Relaxed structures from a DFT study of CH3CH(CH3)NC(CH3)NC(CH3)CH3 adsorbed on Ni-terminated δ-Ni2Si(100) (axes b < a < c)

They can include metastable forms and reference structures, such as a clean host or a free molecule. Learned potentials proposed many of the starting structures, and made any amorphous part.

A slab (C8H16N2Ni72Si36), relaxed in rev-vdW-DF2 with the first 48 atoms held:
134
Lattice="13.1821 0 0 -5.6624 11.904 0 0 0 25" pbc="T T F"
Ni -0.02 1.707 6
Ni 10.021 3.691 6
Ni 6.881 5.675 6
Ni 3.74 7.659 6
Ni 0.599 9.643 6
Ni -2.542 11.627 6
Ni 4.464 1.849 6.646
Ni 1.323 3.833 6.646
Ni -1.818 5.817 6.646
Ni 8.223 7.801 6.646
Ni 5.083 9.785 6.646
Ni 1.942 11.769 6.646
Si 8.826 1.8 6.872
Si 5.686 3.784 6.872
Si 2.545 5.768 6.872
Si -0.596 7.752 6.872
Si -3.737 9.736 6.872
Si 6.305 11.72 6.872
Si 2.235 1.8 7.232
Si -0.905 3.784 7.232
Si 9.136 5.768 7.232
Si 5.995 7.752 7.232
Si 2.854 9.736 7.232
Si -0.286 11.72 7.232
Ni 11.055 1.849 7.459
Ni 7.914 3.833 7.459
Ni 4.773 5.817 7.459
Ni 1.632 7.801 7.459
Ni -1.508 9.785 7.459
Ni -4.649 11.769 7.459
Ni 6.571 1.707 8.104
Ni 3.43 3.691 8.104
Ni 0.289 5.675 8.104
Ni -2.851 7.659 8.104
Ni 7.19 9.643 8.104
Ni 4.049 11.627 8.104
Ni 3.47 0.277 8.508
Ni 0.33 2.261 8.508
Ni 10.371 4.245 8.508
Ni 7.23 6.229 8.508
Ni 4.09 8.213 8.508
Ni 0.949 10.197 8.508
Ni 12.169 0.135 9.154
Ni 9.028 2.119 9.154
Ni 5.887 4.103 9.154
Ni 2.747 6.087 9.154
Ni -0.394 8.071 9.154
Ni -3.535 10.055 9.154
Si 7.801 0.178 9.279
Si 4.66 2.177 9.345
Si 5.29 10.098 9.328
Si 1.524 4.156 9.357
Si -1.614 6.141 9.363
Si 8.429 8.121 9.362
Si 1.191 0.146 9.782
Si 11.235 2.128 9.782
Si 8.088 4.116 9.78
Si 4.951 6.095 9.788
Si 1.81 8.076 9.791
Si -1.338 10.063 9.793
Ni 5.552 0.11 9.879
Ni 2.42 2.09 9.924
Ni -0.722 4.077 9.927
Ni 9.321 6.058 9.93
Ni 6.179 8.038 9.92
Ni 3.038 10.021 9.892
Ni 3.754 4.205 10.535
Ni 0.619 6.193 10.543
Ni -2.529 8.176 10.541
Ni 7.515 10.151 10.538
Ni 10.034 0.211 10.576
Ni 6.872 2.212 10.59
Ni 0.017 1.769 11.032
Ni 10.066 3.748 11.029
Ni 6.916 5.733 11.04
Ni 0.624 9.686 11.044
Ni -2.519 11.68 11.048
Ni 3.772 7.688 11.055
Ni 1.919 11.752 11.486
Ni 4.479 1.803 11.584
Ni 1.315 3.819 11.588
Ni -1.826 5.806 11.596
Ni 8.202 7.79 11.598
Ni 5.031 9.765 11.556
Si 8.812 1.74 12.067
Si 2.232 1.782 12.246
Ni 11.058 1.839 12.218
Si 5.65 3.672 12.234
Ni 7.912 3.821 12.189
Ni 4.769 5.766 12.222
Si 5.968 7.741 12.246
Ni 1.61 7.774 12.222
Si 2.825 9.737 12.203
Ni -1.54 9.75 12.219
Si 6.219 11.646 12.163
Ni -4.687 11.746 12.201
Si -0.287 11.675 12.178
Si -0.903 3.783 12.26
Si 2.506 5.697 12.324
Si 9.132 5.767 12.259
Si -0.646 7.677 12.332
Si -3.8 9.664 12.334
Ni 3.413 3.644 12.89
Ni 0.273 5.639 12.918
Ni -2.882 7.626 12.918
Ni 7.125 9.623 12.893
Ni 6.653 1.594 13.033
Ni 3.946 11.634 13.005
N 7.135 0.953 14.745
H 6.173 10.439 14.662
H 4.119 8.977 14.772
N 3.534 11.699 14.9
H 4.51 0.903 14.976
C 6.357 2.052 15
H 4.277 2.673 15.08
H 8.029 3.422 15.189
H 6.424 4.204 15.215
H 11.836 0.143 15.438
C 8.168 0.435 15.441
C 4.916 1.83 15.399
C 6.991 3.317 15.534
C 5.865 11 15.572
C 3.913 9.409 15.763
C 4.364 10.871 15.816
H 2.834 9.314 15.958
H 6.415 10.57 16.422
H 4.852 1.771 16.504
H 4.458 8.814 16.512
H 6.983 3.309 16.641
H 4.21 11.233 16.842
C 7.981 0.528 16.948
H 7.077 1.095 17.186
H 8.839 1.02 17.431
H 2.204 11.432 17.391

A slab (C8H16N2Ni72Si36), relaxed in rev-vdW-DF2 with the first 48 atoms held:
134
Lattice="13.1821 0 0 -5.6624 11.904 0 0 0 25" pbc="T T F"
Ni -0.02 1.707 6
Ni 10.021 3.691 6
Ni 6.881 5.675 6
Ni 3.74 7.659 6
Ni 0.599 9.643 6
Ni -2.542 11.627 6
Ni 4.464 1.849 6.646
Ni 1.323 3.833 6.646
Ni -1.818 5.817 6.646
Ni 8.223 7.801 6.646
Ni 5.083 9.785 6.646
Ni 1.942 11.769 6.646
Si 8.826 1.8 6.872
Si 5.686 3.784 6.872
Si 2.545 5.768 6.872
Si -0.596 7.752 6.872
Si -3.737 9.736 6.872
Si 6.305 11.72 6.872
Si 2.235 1.8 7.232
Si -0.905 3.784 7.232
Si 9.136 5.768 7.232
Si 5.995 7.752 7.232
Si 2.854 9.736 7.232
Si -0.286 11.72 7.232
Ni 11.055 1.849 7.459
Ni 7.914 3.833 7.459
Ni 4.773 5.817 7.459
Ni 1.632 7.801 7.459
Ni -1.508 9.785 7.459
Ni -4.649 11.769 7.459
Ni 6.571 1.707 8.104
Ni 3.43 3.691 8.104
Ni 0.289 5.675 8.104
Ni -2.851 7.659 8.104
Ni 7.19 9.643 8.104
Ni 4.049 11.627 8.104
Ni 3.47 0.277 8.508
Ni 0.33 2.261 8.508
Ni 10.371 4.245 8.508
Ni 7.23 6.229 8.508
Ni 4.09 8.213 8.508
Ni 0.949 10.197 8.508
Ni 12.169 0.135 9.154
Ni 9.028 2.119 9.154
Ni 5.887 4.103 9.154
Ni 2.747 6.087 9.154
Ni -0.394 8.071 9.154
Ni -3.535 10.055 9.154
Si 7.809 0.183 9.34
Si 4.663 2.17 9.338
Si 1.521 4.152 9.353
Si -1.626 6.135 9.36
Si 8.428 8.111 9.359
Si 5.285 10.101 9.354
Si 1.182 0.15 9.779
Si 11.226 2.142 9.791
Si 8.102 4.131 9.75
Si 4.965 6.099 9.791
Si 1.817 8.076 9.779
Si -1.326 10.075 9.774
Ni 5.567 0.118 9.919
Ni 2.416 2.091 9.922
Ni -0.726 4.075 9.922
Ni 6.181 8.039 9.921
Ni 3.04 10.024 9.922
Ni 9.313 6.049 9.98
Ni 10.046 0.23 10.525
Ni 3.744 4.212 10.523
Ni 0.601 6.183 10.53
Ni 7.516 10.142 10.532
Ni 6.938 2.286 10.563
Ni -2.533 8.162 10.562
Ni 0.009 1.77 11.03
Ni 3.782 7.713 11.03
Ni 0.64 9.68 11.024
Ni -2.527 11.68 11.025
Ni 9.987 3.74 11.074
Ni 6.942 5.666 11.075
Ni 4.438 1.808 11.562
Ni 1.299 3.807 11.588
Ni -1.883 5.781 11.597
Ni 8.22 7.732 11.596
Ni 5.069 9.753 11.589
Ni 1.914 11.728 11.566
Si 8.771 1.713 12.149
Si 5.633 3.698 12.139
Ni 11.038 1.809 12.195
Si -0.945 3.773 12.249
Ni 4.745 5.786 12.192
Si -0.632 7.671 12.159
Si 6.003 7.713 12.248
Ni 1.626 7.755 12.191
Si -3.787 9.674 12.167
Ni -1.507 9.783 12.17
Ni -4.689 11.746 12.193
Si 2.218 1.778 12.256
Si 2.488 5.671 12.325
Si 2.842 9.71 12.255
Si 6.241 11.627 12.325
Si -0.3 11.703 12.251
Ni 7.878 3.774 12.456
Si 9.132 5.763 12.476
Ni 6.525 1.638 12.888
Ni 3.418 3.633 12.879
Ni 0.246 5.638 12.882
Ni -2.807 7.736 12.947
Ni 7.176 9.59 12.884
Ni 4.002 11.589 12.881
N 8.972 5.503 14.256
C 8.185 4.266 14.425
H 9.946 2.986 14.617
H 6.283 5.329 14.586
H -1.24 9.594 14.601
N -3.034 7.405 14.816
H 6.206 3.611 15.05
H 8.415 2.209 15.092
C 8.978 3.155 15.111
C 6.83 4.517 15.088
H -3.707 10.079 15.063
C 9.473 6.337 15.207
H -0.465 8.161 15.324
C -1.204 8.956 15.503
C -2.58 8.383 15.827
C -3.619 9.496 15.993
H 9.181 3.387 16.173
H 6.93 4.792 16.154
H 8.569 9.087 16.232
H -0.858 9.579 16.341
C 9.265 6.042 16.672
H 8.668 5.146 16.831
H -2.476 7.864 16.793
H -3.322 10.183 16.8
H 10.235 5.894 17.169
H 8.758 6.881 17.169

A slab (C8H16N2Ni72Si36), relaxed in rev-vdW-DF2 with the first 48 atoms held:
134
Lattice="13.1821 0 0 -5.6624 11.904 0 0 0 25" pbc="T T F"
Ni -0.02 1.707 6
Ni 10.021 3.691 6
Ni 6.881 5.675 6
Ni 3.74 7.659 6
Ni 0.599 9.643 6
Ni -2.542 11.627 6
Ni 4.464 1.849 6.646
Ni 1.323 3.833 6.646
Ni -1.818 5.817 6.646
Ni 8.223 7.801 6.646
Ni 5.083 9.785 6.646
Ni 1.942 11.769 6.646
Si 8.826 1.8 6.872
Si 5.686 3.784 6.872
Si 2.545 5.768 6.872
Si -0.596 7.752 6.872
Si -3.737 9.736 6.872
Si 6.305 11.72 6.872
Si 2.235 1.8 7.232
Si -0.905 3.784 7.232
Si 9.136 5.768 7.232
Si 5.995 7.752 7.232
Si 2.854 9.736 7.232
Si -0.286 11.72 7.232
Ni 11.055 1.849 7.459
Ni 7.914 3.833 7.459
Ni 4.773 5.817 7.459
Ni 1.632 7.801 7.459
Ni -1.508 9.785 7.459
Ni -4.649 11.769 7.459
Ni 6.571 1.707 8.104
Ni 3.43 3.691 8.104
Ni 0.289 5.675 8.104
Ni -2.851 7.659 8.104
Ni 7.19 9.643 8.104
Ni 4.049 11.627 8.104
Ni 3.47 0.277 8.508
Ni 0.33 2.261 8.508
Ni 10.371 4.245 8.508
Ni 7.23 6.229 8.508
Ni 4.09 8.213 8.508
Ni 0.949 10.197 8.508
Ni 12.169 0.135 9.154
Ni 9.028 2.119 9.154
Ni 5.887 4.103 9.154
Ni 2.747 6.087 9.154
Ni -0.394 8.071 9.154
Ni -3.535 10.055 9.154
Si 7.801 0.178 9.282
Si 4.659 2.169 9.327
Si 5.294 10.102 9.344
Si 1.523 4.157 9.362
Si -1.613 6.141 9.363
Si 8.428 8.122 9.356
Si 1.189 0.145 9.788
Si 11.236 2.127 9.777
Si 8.089 4.118 9.781
Si 4.95 6.098 9.784
Si 1.809 8.075 9.794
Si -1.336 10.065 9.791
Ni 5.555 0.101 9.902
Ni 2.417 2.09 9.915
Ni -0.722 4.075 9.93
Ni 9.323 6.061 9.928
Ni 6.178 8.042 9.925
Ni 3.043 10.021 9.881
Ni 3.75 4.201 10.539
Ni 0.618 6.188 10.541
Ni -2.525 8.181 10.543
Ni 7.516 10.156 10.534
Ni 10.04 0.208 10.591
Ni 6.874 2.211 10.57
Ni 0.019 1.765 11.037
Ni 10.059 3.756 11.028
Ni 6.916 5.735 11.033
Ni 3.777 7.701 11.047
Ni 0.627 9.687 11.045
Ni -2.527 11.674 11.056
Ni 1.934 11.744 11.492
Ni 4.478 1.795 11.556
Ni 1.321 3.811 11.597
Ni -1.824 5.809 11.595
Ni 8.213 7.787 11.587
Ni 5.032 9.776 11.584
Si 8.79 1.762 12.047
Si 2.238 1.769 12.233
Ni 11.051 1.84 12.187
Si 5.656 3.679 12.171
Ni 7.91 3.835 12.21
Ni 4.763 5.772 12.207
Si 5.98 7.737 12.246
Ni 1.614 7.757 12.218
Si 2.812 9.715 12.181
Ni -1.523 9.761 12.221
Si 6.219 11.634 12.228
Ni -4.694 11.743 12.221
Si -0.265 11.703 12.23
Si -0.905 3.782 12.26
Si 2.505 5.678 12.346
Si 9.136 5.772 12.261
Si -0.642 7.679 12.33
Si -3.784 9.669 12.318
Ni 3.438 3.621 12.892
Ni 0.269 5.636 12.92
Ni -2.876 7.631 12.918
Ni 7.154 9.604 12.887
Ni 6.652 1.645 13.007
Ni 3.912 11.646 13.034
H 4.398 2.687 14.588
N 3.15 11.84 14.762
N 7.002 1.455 14.907
H 6.493 4.182 14.888
H 4.106 9.394 14.974
C 4.467 11.54 14.996
H 5.833 9.851 15.064
H 12.103 0.508 15.15
H 10.775 1.701 15.179
C 7.998 0.769 15.449
H 4.357 1.081 15.354
C 4.812 10.122 15.391
C 11.079 0.696 15.508
C 4.659 2.127 15.512
C 6.148 2.248 15.83
C 6.608 3.707 15.875
H 7.668 3.782 16.16
H 4.069 2.551 16.338
H 4.788 10.042 16.497
H 11.118 0.679 16.613
H 6.008 4.275 16.602
H 6.258 1.836 16.844
C 8.223 0.739 16.952
H 9.078 0.103 17.199
H 8.404 1.744 17.36
H 7.346 0.317 17.464

A slab (C8H16N2Ni72Si36), relaxed in rev-vdW-DF2 with the first 48 atoms held:
134
Lattice="13.1821 0 0 -5.6624 11.904 0 0 0 25" pbc="T T F"
Ni -0.02 1.707 6
Ni 10.021 3.691 6
Ni 6.881 5.675 6
Ni 3.74 7.659 6
Ni 0.599 9.643 6
Ni -2.542 11.627 6
Ni 4.464 1.849 6.646
Ni 1.323 3.833 6.646
Ni -1.818 5.817 6.646
Ni 8.223 7.801 6.646
Ni 5.083 9.785 6.646
Ni 1.942 11.769 6.646
Si 8.826 1.8 6.872
Si 5.686 3.784 6.872
Si 2.545 5.768 6.872
Si -0.596 7.752 6.872
Si -3.737 9.736 6.872
Si 6.305 11.72 6.872
Si 2.235 1.8 7.232
Si -0.905 3.784 7.232
Si 9.136 5.768 7.232
Si 5.995 7.752 7.232
Si 2.854 9.736 7.232
Si -0.286 11.72 7.232
Ni 11.055 1.849 7.459
Ni 7.914 3.833 7.459
Ni 4.773 5.817 7.459
Ni 1.632 7.801 7.459
Ni -1.508 9.785 7.459
Ni -4.649 11.769 7.459
Ni 6.571 1.707 8.104
Ni 3.43 3.691 8.104
Ni 0.289 5.675 8.104
Ni -2.851 7.659 8.104
Ni 7.19 9.643 8.104
Ni 4.049 11.627 8.104
Ni 3.47 0.277 8.508
Ni 0.33 2.261 8.508
Ni 10.371 4.245 8.508
Ni 7.23 6.229 8.508
Ni 4.09 8.213 8.508
Ni 0.949 10.197 8.508
Ni 12.169 0.135 9.154
Ni 9.028 2.119 9.154
Ni 5.887 4.103 9.154
Ni 2.747 6.087 9.154
Ni -0.394 8.071 9.154
Ni -3.535 10.055 9.154
Si 4.67 2.164 9.326
Si 1.527 4.163 9.345
Si -1.615 6.138 9.334
Si 7.812 0.184 9.359
Si 8.418 8.12 9.353
Si 5.286 10.108 9.363
Si 1.182 0.144 9.792
Si 11.239 2.132 9.788
Si 8.093 4.112 9.784
Si 4.934 6.091 9.797
Si 1.819 8.089 9.76
Si -1.332 10.073 9.781
Ni 5.562 0.1 9.92
Ni 2.416 2.092 9.89
Ni -0.713 4.089 9.916
Ni 9.32 6.056 9.925
Ni 6.169 8.034 9.927
Ni 3.037 10.022 9.933
Ni 10.039 0.234 10.534
Ni 6.9 2.212 10.534
Ni -2.542 8.182 10.523
Ni 7.507 10.151 10.537
Ni 3.753 4.159 10.57
Ni 0.672 6.244 10.607
Ni 10.055 3.73 11.034
Ni 6.909 5.715 11.037
Ni 0.628 9.636 11.041
Ni -2.52 11.683 11.036
Ni 0.024 1.785 11.055
Ni 3.705 7.684 11.062
Ni 4.439 1.82 11.545
Ni 1.315 3.855 11.566
Ni -1.829 5.77 11.557
Ni 8.204 7.767 11.584
Ni 5.054 9.732 11.59
Ni 1.909 11.73 11.587
Si -0.666 7.691 12.105
Si 2.222 1.796 12.193
Ni 11.032 1.801 12.206
Si 5.641 3.701 12.218
Si -0.926 3.752 12.248
Ni 7.901 3.787 12.202
Ni 4.738 5.774 12.185
Ni -1.548 9.768 12.201
Ni -4.682 11.738 12.205
Si -0.31 11.697 12.249
Si 8.768 1.701 12.317
Si 9.127 5.74 12.254
Si 5.975 7.715 12.252
Si -3.803 9.646 12.315
Si 2.832 9.72 12.255
Si 6.243 11.618 12.316
Si 2.48 5.66 12.445
Ni 1.596 7.808 12.468
Ni 6.523 1.664 12.891
Ni -2.865 7.601 12.881
Ni 7.154 9.583 12.906
Ni 4.017 11.574 12.902
Ni 3.437 3.603 13.006
Ni 0.146 5.635 12.986
N 1.785 5.828 14.191
H 4.072 7.236 14.422
C 1.884 7.311 14.42
H 2.632 1.064 14.844
N 2.88 3.884 14.846
H 4.981 2.04 14.893
H -0.218 7.511 15.019
C 3.241 7.664 15.006
H 3.379 8.755 15.044
H 0.697 9.03 14.989
C 2.099 4.881 15.173
C 0.765 7.959 15.233
H 1.302 1.861 15.72
C 2.376 1.622 15.758
C 4.726 2.566 15.83
C 3.232 2.883 15.884
H 5.331 3.483 15.883
H 3.324 7.285 16.045
H 0.962 7.89 16.32
C 1.47 5.053 16.531
H 0.633 5.753 16.468
H 2.557 0.961 16.619
H 4.995 1.914 16.674
H 3.041 3.334 16.87
H 1.084 4.096 16.907
H 2.192 5.439 17.268
